Relaxed structures: CdInPS

In CdInPS, every P atom was replaced by As or Sb. Each began in the structure of CdInPS, and the atoms and the lattice relaxed within its symmetry.

CdInPS (R3m), relaxed in vdW-DF2 (VASP):
{"group": "R3m", "cell": {"a": 4.303, "c": 21.154}, "sites": [["Cd", "3a", 0, 0, 0.9998], ["In", "3a", 0, 0, 0.5037], ["P", "3a", 0, 0, 0.8758], ["S", "3a", 0, 0, 0.3797]]}

CdInPS (R3m), relaxed in r2SCAN0 (VASP):
{"group": "R3m", "cell": {"a": 4.141, "c": 20.392}, "sites": [["Cd", "3a", 0, 0, 0.9999], ["In", "3a", 0, 0, 0.5036], ["P", "3a", 0, 0, 0.8756], ["S", "3a", 0, 0, 0.3799]]}

CdInPS (R3m), relaxed in LDA (SIESTA):
{"group": "R3m", "cell": {"a": 4.115, "c": 20.155}, "sites": [["Cd", "3a", 0, 0, 0.9995], ["In", "3a", 0, 0, 0.4964], ["P", "3a", 0, 0, 0.1235], ["S", "3a", 0, 0, 0.6216]]}

CdInAsS (R3m), relaxed in vdW-DF2 (VASP):
{"group": "R3m", "cell": {"a": 4.417, "c": 21.52}, "sites": [["As", "3a", 0, 0, 0.1237], ["Cd", "3a", 0, 0, 0.9971], ["In", "3a", 0, 0, 0.499], ["S", "3a", 0, 0, 0.6212]]}

CdInAsS (R3m), relaxed in r2SCAN0 (VASP):
{"group": "R3m", "cell": {"a": 4.224, "c": 20.647}, "sites": [["As", "3a", 0, 0, 0.124], ["Cd", "3a", 0, 0, 0.9974], ["In", "3a", 0, 0, 0.4987], ["S", "3a", 0, 0, 0.6209]]}

CdInSbS (R3m), relaxed in vdW-DF2 (VASP):
{"group": "R3m", "cell": {"a": 4.62, "c": 22.165}, "sites": [["Cd", "3a", 0, 0, 0.0075], ["In", "3a", 0, 0, 0.4964], ["S", "3a", 0, 0, 0.3781], ["Sb", "3a", 0, 0, 0.877]]}

CdInSbS (R3m), relaxed in r2SCAN0 (VASP):
{"group": "R3m", "cell": {"a": 4.416, "c": 21.251}, "sites": [["Cd", "3a", 0, 0, 0.0076], ["In", "3a", 0, 0, 0.4966], ["S", "3a", 0, 0, 0.378], ["Sb", "3a", 0, 0, 0.8768]]}

CdInSbS (R3m), relaxed in LDA (SIESTA):
{"group": "R3m", "cell": {"a": 4.373, "c": 21.072}, "sites": [["Cd", "3a", 0, 0, 0.0088], ["In", "3a", 0, 0, 0.496], ["S", "3a", 0, 0, 0.3763], ["Sb", "3a", 0, 0, 0.878]]}

CdInAsS (R3m), held on the lattice of CdInPS, relaxed in r2SCAN (VASP):
{"group": "R3m", "cell": {"a": 4.164, "c": 20.47}, "sites": [["As", "3a", 0, 0, 0.8767], ["Cd", "3a", 0, 0, 0.0027], ["In", "3a", 0, 0, 0.501], ["S", "3a", 0, 0, 0.3786]]}

CdInAsS (R3m), held on the lattice of CdInPS, relaxed in PBEsol (Quantum ESPRESSO):
{"group": "R3m", "cell": {"a": 4.135, "c": 20.289}, "sites": [["As", "3a", 0, 0, 0.8772], ["Cd", "3a", 0, 0, 0.0034], ["In", "3a", 0, 0, 0.5005], ["S", "3a", 0, 0, 0.3779]]}

CdInAsS (R3m), held on the lattice of CdInPS, relaxed in vdW-DF2 (VASP):
{"group": "R3m", "cell": {"a": 4.303, "c": 21.151}, "sites": [["As", "3a", 0, 0, 0.8768], ["Cd", "3a", 0, 0, 0.0028], ["In", "3a", 0, 0, 0.5008], ["S", "3a", 0, 0, 0.3786]]}

CdInAsS (R3m), held on the lattice of CdInPS, relaxed in r2SCAN0 (VASP):
{"group": "R3m", "cell": {"a": 4.141, "c": 20.392}, "sites": [["As", "3a", 0, 0, 0.8765], ["Cd", "3a", 0, 0, 0.0025], ["In", "3a", 0, 0, 0.501], ["S", "3a", 0, 0, 0.379]]}

CdInAsS (R3m), held on the lattice of CdInPS, relaxed in LDA (SIESTA):
{"group": "R3m", "cell": {"a": 4.115, "c": 20.154}, "sites": [["As", "3a", 0, 0, 0.8773], ["Cd", "3a", 0, 0, 0.0036], ["In", "3a", 0, 0, 0.5008], ["S", "3a", 0, 0, 0.3773]]}
